Tetragonal Pb2LaCP from first principles

This crystal was modelled from Ca2LaCP (P4mm; itself a randomly generated crystal) by replacing Ca by Pb.

Method
VASP relaxed the cell in PBEsol, with PBE PAW potentials (C, P, La, Pb_d), a 520 eV cutoff, Gaussian smearing of 0.1 eV. A copy was also relaxed with the machine-learned potential PET-OMat-S, r2SCAN (our DFT code) and PBE (our DFT code).

Computing times, on virtual CPUs of a shared Intel Xeon (Granite Rapids) server
Method | k-points | One run
PBEsol (VASP) | 8×8×6 | not given
PBE (our DFT code) | 8×8×6 | 23 s on 1 CPU
r2SCAN (our DFT code) | 8×8×6 | 1.7 min on 1 CPU
PET-OMat-S | n/a | under 1 s on 1 CPU
One run is the wall time to compute the 5-atom cell from scratch, at fixed geometry with those k-points, plus any analysis of its bands, orbitals and charges, which differs between methods.

A machine-learned potential finds that this structure, once disturbed, distorts and gains at least 138 meV per atom. The relaxed crystal lies within 0.1 Å of the higher symmetry P4/mmm. In a test of crystals so near a higher symmetry, about one in twenty had stopped over 1 meV per atom short of its minimum. The density of states is a broadened average over interpolated bands, and can be 20% or more from the value at the Fermi level itself. The formation energy's elemental references include diamond-cubic C and orthorhombic P.

Structure
data_Pb2LaCP
_symmetry_space_group_name_H-M 'P4mm'
_symmetry_Int_Tables_number 99
_cell_length_a 4.696
_cell_length_b 4.696
_cell_length_c 5.298
_cell_angle_alpha 90
_cell_angle_beta 90
_cell_angle_gamma 90
loop_
_atom_site_label
_atom_site_fract_x
_atom_site_fract_y
_atom_site_fract_z
C1 0.5 0.5 0.5115
P1 0 0 0.0133
Pb1 0 0.5 0.5138
La1 0.5 0.5 0.0128

Stability
At 0 K, PET-OMat-S finds a vibration that is very soft or unstable. In PBEsol it is unstable against its elements.

Properties
Property | Method and value
Formation energy (eV/atom) | PBEsol gives 0.328, PET-OMat-S gives 0.298, r2SCAN gives 0.247, PBE gives 0.318
Volume per atom (Å³) | PBEsol gives 23.36, PET-OMat-S gives 24.83, r2SCAN gives 24.61, PBE gives 24.80
Density of states at E_F (states/eV per atom) | PBEsol gives 0.50, r2SCAN gives 0.41, PBE gives 0.46

It has no band gap in PBEsol.